Relaxed structures from a DFT study of Ru(acac)3 adsorbed on Ru(10-15)

They can include metastable forms and reference structures, such as a clean host or a free molecule. Learned potentials proposed many of the starting structures, and made any amorphous part.

A slab (C15H21O6Ru101), relaxed in rev-vdW-DF2 with the first 50 atoms held:
143
Lattice="14.2115 0 0 -6.4626 11.9131 0 0 0 27.5" pbc="T T F"
Ru 7.378 0.919 6
Ru 6.086 3.301 6
Ru 4.793 5.684 6
Ru 3.501 8.067 6
Ru 2.208 10.449 6
Ru 0.273 0.148 6.134
Ru -1.02 2.53 6.134
Ru -2.312 4.913 6.134
Ru -3.605 7.296 6.134
Ru -4.897 9.678 6.134
Ru 4.793 1.058 6.803
Ru 3.501 3.441 6.803
Ru 2.208 5.824 6.803
Ru 0.916 8.206 6.803
Ru -0.377 10.589 6.803
Ru 11.899 0.287 6.937
Ru 10.607 2.67 6.937
Ru 9.314 5.053 6.937
Ru 8.022 7.435 6.937
Ru 6.729 9.818 6.937
Ru 2.208 1.198 7.607
Ru 0.916 3.581 7.607
Ru -0.377 5.963 7.607
Ru -1.669 8.346 7.607
Ru -2.962 10.729 7.607
Ru 9.314 0.427 7.741
Ru 8.022 2.81 7.741
Ru 6.729 5.192 7.741
Ru 5.437 7.575 7.741
Ru 4.144 9.957 7.741
Ru -0.377 1.338 8.41
Ru -1.669 3.72 8.41
Ru -2.962 6.103 8.41
Ru -4.254 8.485 8.41
Ru -5.547 10.868 8.41
Ru 6.729 0.567 8.544
Ru 5.437 2.949 8.544
Ru 4.144 5.332 8.544
Ru 2.852 7.714 8.544
Ru 1.559 10.097 8.544
Ru 11.25 1.477 9.214
Ru 9.957 3.86 9.214
Ru 8.665 6.242 9.214
Ru 7.372 8.625 9.214
Ru 6.08 11.008 9.214
Ru 4.144 0.706 9.348
Ru 2.852 3.089 9.348
Ru 1.559 5.471 9.348
Ru 0.267 7.854 9.348
Ru -1.026 10.237 9.348
Ru 8.685 1.613 10.006
Ru 7.377 4.008 10.012
Ru 6.094 6.391 10.007
Ru 4.795 8.762 10.005
Ru 3.512 11.148 10.021
Ru 1.576 0.844 10.128
Ru 0.285 3.233 10.121
Ru -1.016 5.612 10.123
Ru -2.312 7.988 10.111
Ru -3.601 10.378 10.123
Ru 6.06 1.753 10.778
Ru 4.788 4.145 10.8
Ru 3.496 6.529 10.797
Ru 2.211 8.906 10.797
Ru 0.916 11.294 10.784
Ru 13.176 0.98 10.935
Ru 10.598 5.738 10.94
Ru 9.299 8.126 10.941
Ru 8.011 10.511 10.937
Ru 11.886 3.364 10.951
Ru 3.473 1.888 11.635
Ru 2.193 4.266 11.643
Ru -0.411 9.02 11.639
Ru -1.717 11.407 11.617
Ru 9.303 3.511 11.692
Ru 7.998 5.88 11.737
Ru 0.888 6.653 11.654
Ru 6.71 8.266 11.744
Ru 5.431 10.637 11.719
Ru 10.592 1.098 11.775
Ru 0.868 2.041 12.346
Ru -0.424 4.447 12.321
Ru -2.996 9.163 12.332
Ru -4.244 11.52 12.326
Ru -1.728 6.76 12.351
Ru 8.009 1.331 12.477
Ru 6.659 3.653 12.467
Ru 5.39 6.023 12.473
Ru 4.105 8.386 12.467
Ru 2.805 10.801 12.492
Ru 12.62 2.157 13.136
Ru 11.277 4.574 13.113
Ru 9.979 6.986 13.09
Ru 8.726 9.329 13.091
Ru 7.392 11.678 13.145
Ru 5.479 1.391 13.248
Ru 4.188 3.836 13.231
Ru 2.907 6.176 13.226
Ru 1.586 8.515 13.232
Ru 0.29 10.889 13.249
O 7.927 2.174 14.402
O 0.232 2.425 14.433
Ru 9.876 1.575 14.487
O 2.853 11.496 14.511
O 11.896 1.216 14.825
O 10.337 3.622 14.808
H 2.724 1.887 14.893
H 4.731 10.341 14.865
C 12.638 0.043 14.974
C 0.651 1.31 15.023
C 6.807 1.53 14.972
C 1.606 11.122 14.994
H 9.34 6.088 15.113
C 6.956 0.091 15.218
C 14.032 0.207 15.323
H 2.274 9.065 15.31
H -3.123 6.071 15.544
C 2.044 1.366 15.587
C 5.466 10.763 15.559
H 6.026 3.393 15.732
H 2.439 0.361 15.789
C 1.724 9.88 15.848
H 6.202 9.981 15.793
C 10.022 4.24 15.921
C 10.088 5.732 15.871
H 8.037 11.31 15.885
H -0.255 11.603 15.912
C 6.176 2.358 16.074
H 0.743 9.503 16.165
H 5.201 1.941 16.366
O 9.635 1.285 16.509
H 2.013 1.936 16.532
H 4.937 11.062 16.482
H 2.343 10.093 16.74
H 9.842 6.199 16.832
H 6.824 2.378 16.971
C 9.653 3.606 17.108
C 9.547 2.226 17.37
H 9.464 4.267 17.952
H 8.462 1.047 18.794
C 9.301 1.758 18.782
H 10.189 1.217 19.143
H 9.09 2.588 19.466

A slab (C15H21O6Ru101), relaxed in rev-vdW-DF2 with the first 50 atoms held:
143
Lattice="14.2115 0 0 -6.4626 11.9131 0 0 0 27.5" pbc="T T F"
Ru 7.378 0.919 6
Ru 6.086 3.301 6
Ru 4.793 5.684 6
Ru 3.501 8.067 6
Ru 2.208 10.449 6
Ru 0.273 0.148 6.134
Ru -1.02 2.53 6.134
Ru -2.312 4.913 6.134
Ru -3.605 7.296 6.134
Ru -4.897 9.678 6.134
Ru 4.793 1.058 6.803
Ru 3.501 3.441 6.803
Ru 2.208 5.824 6.803
Ru 0.916 8.206 6.803
Ru -0.377 10.589 6.803
Ru 11.899 0.287 6.937
Ru 10.607 2.67 6.937
Ru 9.314 5.053 6.937
Ru 8.022 7.435 6.937
Ru 6.729 9.818 6.937
Ru 2.208 1.198 7.607
Ru 0.916 3.581 7.607
Ru -0.377 5.963 7.607
Ru -1.669 8.346 7.607
Ru -2.962 10.729 7.607
Ru 9.314 0.427 7.741
Ru 8.022 2.81 7.741
Ru 6.729 5.192 7.741
Ru 5.437 7.575 7.741
Ru 4.144 9.957 7.741
Ru -0.377 1.338 8.41
Ru -1.669 3.72 8.41
Ru -2.962 6.103 8.41
Ru -4.254 8.485 8.41
Ru -5.547 10.868 8.41
Ru 6.729 0.567 8.544
Ru 5.437 2.949 8.544
Ru 4.144 5.332 8.544
Ru 2.852 7.714 8.544
Ru 1.559 10.097 8.544
Ru 11.25 1.477 9.214
Ru 9.957 3.86 9.214
Ru 8.665 6.242 9.214
Ru 7.372 8.625 9.214
Ru 6.08 11.008 9.214
Ru 4.144 0.706 9.348
Ru 2.852 3.089 9.348
Ru 1.559 5.471 9.348
Ru 0.267 7.854 9.348
Ru -1.026 10.237 9.348
Ru 8.669 1.614 10.008
Ru 7.375 3.996 10.015
Ru 6.086 6.397 10.012
Ru 4.803 8.769 10.022
Ru 3.502 11.151 9.999
Ru 1.559 0.85 10.118
Ru 0.275 3.23 10.126
Ru -1.014 5.616 10.121
Ru -2.315 8 10.118
Ru -3.603 10.383 10.115
Ru 6.086 1.757 10.792
Ru 4.786 4.136 10.782
Ru 3.493 6.536 10.8
Ru 2.2 8.902 10.798
Ru 0.911 11.292 10.788
Ru 13.18 0.978 10.935
Ru 11.884 3.368 10.944
Ru 10.596 5.748 10.946
Ru 9.319 8.119 10.928
Ru 8.015 10.543 10.938
Ru 3.469 1.887 11.638
Ru 2.174 4.273 11.65
Ru -0.405 9.022 11.648
Ru -1.7 11.414 11.647
Ru 10.583 1.118 11.732
Ru 9.299 3.493 11.705
Ru 8.014 5.879 11.679
Ru 0.895 6.646 11.65
Ru 5.419 10.667 11.704
Ru 6.697 8.255 11.789
Ru -0.423 4.397 12.346
Ru -1.73 6.785 12.348
Ru -2.995 9.173 12.335
Ru -4.24 11.585 12.324
Ru 0.871 2.009 12.353
Ru 5.412 6.013 12.439
Ru 7.991 1.216 12.461
Ru 6.709 3.6 12.482
Ru 4.1 8.441 12.476
Ru 2.787 10.778 12.466
Ru 12.582 2.198 13.092
Ru 11.275 4.557 13.114
Ru 10 6.982 13.102
Ru 8.653 9.338 13.057
Ru 4.108 3.772 13.249
Ru 1.565 8.599 13.226
Ru 0.308 10.931 13.215
Ru 7.404 11.714 13.197
Ru 5.446 1.352 13.269
Ru 2.855 6.218 13.296
O 5.948 6.251 14.431
O 7.097 3.75 14.521
H 9.654 4.161 14.613
Ru 7.122 8.004 14.646
O 8.75 6.665 14.787
O 5.499 9.195 14.759
H 3.065 7.197 14.869
H 3.406 10.632 14.883
H 6.169 1.107 15.026
C 5.935 3.371 15.013
C 4.843 5.703 14.964
O 8.455 9.486 15.113
C 5.539 10.436 15.107
C 4.836 4.282 15.239
C 8.095 10.818 15.193
H 10.952 5.259 15.317
C 6.72 11.229 15.261
H 10.699 0.228 15.388
H -4.075 11.448 15.439
C 9.966 4.765 15.512
C 4.229 11.048 15.496
C 3.807 6.575 15.578
H 13.01 0.285 15.739
C 5.896 2.029 15.687
H 1.183 0.786 15.845
C 8.917 5.797 15.752
H 4.051 3.938 15.92
C -5.057 11.626 15.901
H 4.285 7.449 16.05
H 4.952 1.824 16.205
H 3.172 6.033 16.289
H 6.745 1.958 16.39
H 10.087 4.071 16.352
H 4.012 10.786 16.547
O 6.72 7.693 16.677
C 8.2 5.817 16.951
H -5.005 11.314 16.96
C 7.225 6.741 17.371
H 8.468 5.043 17.669
H 5.588 6.51 18.735
C 6.68 6.64 18.775
H 7.123 5.81 19.338
H 6.872 7.582 19.309

A slab (C15H21O6Ru101), relaxed in rev-vdW-DF2 with the first 50 atoms held:
143
Lattice="14.2115 0 0 -6.4626 11.9131 0 0 0 27.5" pbc="T T F"
Ru 7.378 0.919 6
Ru 6.086 3.301 6
Ru 4.793 5.684 6
Ru 3.501 8.067 6
Ru 2.208 10.449 6
Ru 0.273 0.148 6.134
Ru -1.02 2.53 6.134
Ru -2.312 4.913 6.134
Ru -3.605 7.296 6.134
Ru -4.897 9.678 6.134
Ru 4.793 1.058 6.803
Ru 3.501 3.441 6.803
Ru 2.208 5.824 6.803
Ru 0.916 8.206 6.803
Ru -0.377 10.589 6.803
Ru 11.899 0.287 6.937
Ru 10.607 2.67 6.937
Ru 9.314 5.053 6.937
Ru 8.022 7.435 6.937
Ru 6.729 9.818 6.937
Ru 2.208 1.198 7.607
Ru 0.916 3.581 7.607
Ru -0.377 5.963 7.607
Ru -1.669 8.346 7.607
Ru -2.962 10.729 7.607
Ru 9.314 0.427 7.741
Ru 8.022 2.81 7.741
Ru 6.729 5.192 7.741
Ru 5.437 7.575 7.741
Ru 4.144 9.957 7.741
Ru -0.377 1.338 8.41
Ru -1.669 3.72 8.41
Ru -2.962 6.103 8.41
Ru -4.254 8.485 8.41
Ru -5.547 10.868 8.41
Ru 6.729 0.567 8.544
Ru 5.437 2.949 8.544
Ru 4.144 5.332 8.544
Ru 2.852 7.714 8.544
Ru 1.559 10.097 8.544
Ru 11.25 1.477 9.214
Ru 9.957 3.86 9.214
Ru 8.665 6.242 9.214
Ru 7.372 8.625 9.214
Ru 6.08 11.008 9.214
Ru 4.144 0.706 9.348
Ru 2.852 3.089 9.348
Ru 1.559 5.471 9.348
Ru 0.267 7.854 9.348
Ru -1.026 10.237 9.348
Ru 8.673 1.62 10.021
Ru 7.376 4.002 10.02
Ru 6.084 6.393 10.006
Ru 4.801 8.768 10.017
Ru 3.507 11.15 10.025
Ru 1.568 0.843 10.118
Ru 0.274 3.234 10.119
Ru -1.016 5.609 10.121
Ru -2.304 8.002 10.137
Ru -3.603 10.379 10.102
Ru 6.072 1.746 10.796
Ru 4.788 4.136 10.794
Ru 3.495 6.521 10.793
Ru 2.204 8.907 10.801
Ru 0.91 11.294 10.77
Ru 13.17 0.975 10.947
Ru 11.871 3.36 10.947
Ru 10.601 5.743 10.933
Ru 9.302 8.135 10.932
Ru 8.004 10.514 10.941
Ru 3.467 1.879 11.629
Ru 2.174 4.265 11.649
Ru 0.89 6.659 11.648
Ru -0.385 9.044 11.627
Ru -1.681 11.428 11.625
Ru 10.578 1.117 11.748
Ru 9.28 3.493 11.729
Ru 7.968 5.876 11.729
Ru 6.723 8.273 11.74
Ru 5.41 10.639 11.749
Ru 0.878 2.02 12.329
Ru -0.397 4.38 12.321
Ru -4.281 11.558 12.315
Ru -1.688 6.809 12.352
Ru -2.983 9.136 12.36
Ru 7.988 1.25 12.466
Ru 6.656 3.589 12.484
Ru 5.388 5.997 12.471
Ru 4.093 8.385 12.477
Ru 2.778 10.775 12.482
Ru 12.605 2.186 13.087
Ru 10.001 6.943 13.063
Ru 8.722 9.367 13.117
Ru 7.42 11.755 13.094
Ru 4.17 3.839 13.227
Ru 11.28 4.571 13.165
Ru 2.9 6.187 13.224
Ru 1.624 8.565 13.246
Ru 5.448 1.432 13.33
Ru 0.288 10.918 13.296
Ru -2.893 8.124 14.934
H 8.187 4.676 14.967
O -1.335 6.821 15.004
O -1.719 9.826 15.016
O 4.596 0.917 15.115
H 0.686 5.247 15.051
C 10.244 5.279 15.139
O 9.924 6.613 15.095
H 0.499 8.066 15.105
O -4.551 9.399 15.075
C -1.424 5.572 15.313
C -0.474 10.02 15.348
H -5.791 11.755 15.28
C 5.868 0.745 15.43
H 9.301 3.364 15.426
C 11.58 4.815 15.368
C 0.074 11.353 15.437
C 9.078 4.431 15.564
H 7.269 10.402 15.573
H -0.184 3.838 15.729
C -0.127 4.934 15.727
H 11.669 3.812 15.794
C 0.405 8.895 15.848
H 1.071 11.385 15.885
H 6.163 2.816 15.977
C 8.132 10.947 16
H 1.397 9.267 16.133
H 7.625 1.797 16.157
C -4.918 10.021 16.162
C 6.532 1.822 16.264
H 8.849 4.625 16.628
H 0.128 5.288 16.741
H -0.068 8.403 16.716
H 7.831 11.419 16.942
O -2.668 8.145 17.011
H 6.286 1.65 17.328
C -4.309 9.859 17.408
C -3.293 8.955 17.78
H -4.72 10.469 18.211
C -2.866 8.896 19.226
H -1.829 9.257 19.309
H -2.874 7.852 19.568
H -3.506 9.501 19.878

A slab (C15H21O6Ru101), relaxed in rev-vdW-DF2 with the first 50 atoms held:
143
Lattice="14.2115 0 0 -6.4626 11.9131 0 0 0 27.5" pbc="T T F"
Ru 7.378 0.919 6
Ru 6.086 3.301 6
Ru 4.793 5.684 6
Ru 3.501 8.067 6
Ru 2.208 10.449 6
Ru 0.273 0.148 6.134
Ru -1.02 2.53 6.134
Ru -2.312 4.913 6.134
Ru -3.605 7.296 6.134
Ru -4.897 9.678 6.134
Ru 4.793 1.058 6.803
Ru 3.501 3.441 6.803
Ru 2.208 5.824 6.803
Ru 0.916 8.206 6.803
Ru -0.377 10.589 6.803
Ru 11.899 0.287 6.937
Ru 10.607 2.67 6.937
Ru 9.314 5.053 6.937
Ru 8.022 7.435 6.937
Ru 6.729 9.818 6.937
Ru 2.208 1.198 7.607
Ru 0.916 3.581 7.607
Ru -0.377 5.963 7.607
Ru -1.669 8.346 7.607
Ru -2.962 10.729 7.607
Ru 9.314 0.427 7.741
Ru 8.022 2.81 7.741
Ru 6.729 5.192 7.741
Ru 5.437 7.575 7.741
Ru 4.144 9.957 7.741
Ru -0.377 1.338 8.41
Ru -1.669 3.72 8.41
Ru -2.962 6.103 8.41
Ru -4.254 8.485 8.41
Ru -5.547 10.868 8.41
Ru 6.729 0.567 8.544
Ru 5.437 2.949 8.544
Ru 4.144 5.332 8.544
Ru 2.852 7.714 8.544
Ru 1.559 10.097 8.544
Ru 11.25 1.477 9.214
Ru 9.957 3.86 9.214
Ru 8.665 6.242 9.214
Ru 7.372 8.625 9.214
Ru 6.08 11.008 9.214
Ru 4.144 0.706 9.348
Ru 2.852 3.089 9.348
Ru 1.559 5.471 9.348
Ru 0.267 7.854 9.348
Ru -1.026 10.237 9.348
Ru 8.672 1.62 10.02
Ru 7.381 4.008 10.025
Ru 6.093 6.39 10.012
Ru 4.8 8.769 10.011
Ru 3.504 11.148 10.018
Ru 1.551 0.851 10.079
Ru 0.27 3.233 10.119
Ru -1.018 5.615 10.125
Ru -2.309 7.993 10.123
Ru -3.593 10.383 10.128
Ru 6.068 1.746 10.799
Ru 4.791 4.141 10.788
Ru 3.496 6.528 10.795
Ru 2.207 8.909 10.794
Ru 0.904 11.291 10.79
Ru 10.581 5.739 10.934
Ru 9.305 8.133 10.945
Ru 8.021 10.52 10.94
Ru 13.173 0.984 10.954
Ru 11.876 3.348 10.956
Ru 3.467 1.874 11.619
Ru 2.176 4.269 11.642
Ru 0.885 6.645 11.648
Ru -0.398 9.033 11.629
Ru -1.669 11.429 11.6
Ru 10.573 1.119 11.728
Ru 8.001 5.889 11.749
Ru 5.421 10.642 11.731
Ru 9.284 3.48 11.752
Ru 6.723 8.262 11.75
Ru 0.911 2.034 12.291
Ru -0.408 4.426 12.335
Ru -1.721 6.768 12.327
Ru -4.275 11.566 12.32
Ru -2.954 9.173 12.376
Ru 7.974 1.256 12.473
Ru 6.653 3.588 12.49
Ru 5.387 6.005 12.473
Ru 4.094 8.39 12.473
Ru 2.757 10.777 12.488
Ru 11.282 4.603 13.091
Ru 9.999 6.916 13.084
Ru 8.738 9.352 13.123
Ru 7.386 11.734 13.126
Ru 12.637 2.2 13.159
Ru 4.171 3.837 13.218
Ru 2.898 6.19 13.227
Ru 1.629 8.558 13.227
Ru 5.385 1.452 13.339
Ru 0.282 10.87 13.325
O -2.419 9.757 14.451
O 5.986 11.676 14.66
O 3.986 0.714 14.786
H -0.736 7.77 14.772
Ru -3.903 11.096 14.784
C -1.141 9.891 14.903
O 0.805 0.358 14.992
H 10.06 0.83 14.977
C 12.199 1.022 15.022
H 2.178 2.743 15.173
O 8.969 9.601 15.169
C 5.24 0.542 15.294
C -0.921 1.934 15.342
C -0.599 11.138 15.333
C 0.446 1.532 15.42
C -0.614 8.603 15.485
C 10.838 1.252 15.631
H 7.544 7.457 15.624
H 6.457 8.848 15.598
H 10.634 2.321 15.783
H -1.175 2.868 15.849
H 0.449 8.688 15.765
C 1.499 2.425 15.989
H 0.26 11.062 16.01
H 5.259 2.527 16.151
C 7.25 8.357 16.19
C 8.408 9.29 16.309
C 5.632 1.519 16.38
H -1.197 8.346 16.391
H 6.725 1.566 16.486
H 1.068 3.318 16.457
H 10.791 0.733 16.606
H 2.119 1.865 16.705
O -3.566 11.259 16.872
H 6.853 8.068 17.17
H 5.192 1.19 17.34
C 8.863 9.782 17.529
C -4.27 10.672 17.761
H 8.337 9.418 18.41
C -3.884 10.987 19.186
H 2.568 0.163 19.337
H -2.853 10.647 19.365
H -4.548 10.512 19.917

A slab (C15H21O6Ru101), relaxed in rev-vdW-DF2 with the first 50 atoms held:
143
Lattice="14.2115 0 0 -6.4626 11.9131 0 0 0 27.5" pbc="T T F"
Ru 7.378 0.919 6
Ru 6.086 3.301 6
Ru 4.793 5.684 6
Ru 3.501 8.067 6
Ru 2.208 10.449 6
Ru 0.273 0.148 6.134
Ru -1.02 2.53 6.134
Ru -2.312 4.913 6.134
Ru -3.605 7.296 6.134
Ru -4.897 9.678 6.134
Ru 4.793 1.058 6.803
Ru 3.501 3.441 6.803
Ru 2.208 5.824 6.803
Ru 0.916 8.206 6.803
Ru -0.377 10.589 6.803
Ru 11.899 0.287 6.937
Ru 10.607 2.67 6.937
Ru 9.314 5.053 6.937
Ru 8.022 7.435 6.937
Ru 6.729 9.818 6.937
Ru 2.208 1.198 7.607
Ru 0.916 3.581 7.607
Ru -0.377 5.963 7.607
Ru -1.669 8.346 7.607
Ru -2.962 10.729 7.607
Ru 9.314 0.427 7.741
Ru 8.022 2.81 7.741
Ru 6.729 5.192 7.741
Ru 5.437 7.575 7.741
Ru 4.144 9.957 7.741
Ru -0.377 1.338 8.41
Ru -1.669 3.72 8.41
Ru -2.962 6.103 8.41
Ru -4.254 8.485 8.41
Ru -5.547 10.868 8.41
Ru 6.729 0.567 8.544
Ru 5.437 2.949 8.544
Ru 4.144 5.332 8.544
Ru 2.852 7.714 8.544
Ru 1.559 10.097 8.544
Ru 11.25 1.477 9.214
Ru 9.957 3.86 9.214
Ru 8.665 6.242 9.214
Ru 7.372 8.625 9.214
Ru 6.08 11.008 9.214
Ru 4.144 0.706 9.348
Ru 2.852 3.089 9.348
Ru 1.559 5.471 9.348
Ru 0.267 7.854 9.348
Ru -1.026 10.237 9.348
Ru 8.679 1.615 10.026
Ru 7.374 4.008 10.011
Ru 6.087 6.391 10.006
Ru 4.792 8.767 10.004
Ru 3.504 11.16 10.023
Ru 1.567 0.845 10.115
Ru 0.275 3.231 10.118
Ru -1.018 5.612 10.118
Ru -2.307 7.994 10.12
Ru -3.603 10.386 10.122
Ru 6.075 1.759 10.801
Ru 4.784 4.138 10.788
Ru 3.492 6.526 10.791
Ru 2.201 8.913 10.806
Ru 0.919 11.285 10.785
Ru 13.206 0.964 10.936
Ru 11.886 3.392 10.923
Ru 10.589 5.749 10.939
Ru 9.29 8.128 10.933
Ru 8.002 10.514 10.931
Ru -0.404 9.035 11.647
Ru -1.703 11.413 11.638
Ru 3.487 1.871 11.654
Ru 9.283 3.506 11.704
Ru 2.177 4.263 11.651
Ru 7.997 5.881 11.741
Ru 0.878 6.662 11.651
Ru 6.707 8.266 11.734
Ru 5.427 10.64 11.702
Ru 10.582 1.129 11.775
Ru 0.94 2.034 12.323
Ru -0.411 4.409 12.331
Ru -1.729 6.767 12.344
Ru -3.015 9.161 12.336
Ru -4.315 11.552 12.347
Ru 7.98 1.248 12.485
Ru 6.669 3.688 12.456
Ru 5.383 6.009 12.47
Ru 4.099 8.373 12.466
Ru 2.82 10.766 12.494
Ru 12.6 2.192 13.039
Ru 11.252 4.556 13.12
Ru 9.982 6.999 13.085
Ru 8.711 9.341 13.09
Ru 4.163 3.844 13.223
Ru 2.893 6.192 13.225
Ru 1.609 8.54 13.233
Ru 7.368 11.731 13.2
Ru 5.434 1.468 13.319
Ru 0.241 10.897 13.254
O 8.526 1.595 14.556
O 4.104 11.687 14.634
Ru 10.636 1.813 14.667
H 3.987 9.144 14.823
H 8.36 4.241 14.851
C 5.102 10.975 15.04
O 12.639 1.937 15.084
C 7.548 2.268 15.12
O 10.836 3.87 15.073
C 5.904 0.279 15.236
C 13.464 0.828 15.177
O 0.376 11.221 15.2
C 6.456 11.411 15.219
C 6.273 1.682 15.364
H -2.245 10.853 15.376
H 1.001 2.035 15.523
H 5.654 8.923 15.461
C 4.775 9.58 15.47
C 7.817 3.657 15.611
H 3.808 0.645 15.713
H -1.84 5.964 15.657
H 10.671 6.421 15.749
H 7.089 10.671 15.716
C -1.887 11.781 15.842
H 1.207 0.311 15.935
H 5.586 2.318 15.928
H 6.885 4.175 15.868
C 0.503 1.154 15.955
C 11.073 4.381 16.254
C -2.757 5.824 16.256
H 8.455 3.602 16.51
H 4.352 9.621 16.49
O 10.41 1.458 16.697
H -1.745 11.599 16.923
H 0.239 1.384 17.004
H -2.603 6.21 17.27
C 10.984 3.663 17.447
C 10.683 2.296 17.623
H 11.197 4.23 18.353
C 10.674 1.715 19.014
H 11.484 0.975 19.101
H 9.729 1.178 19.181
H 10.803 2.481 19.788
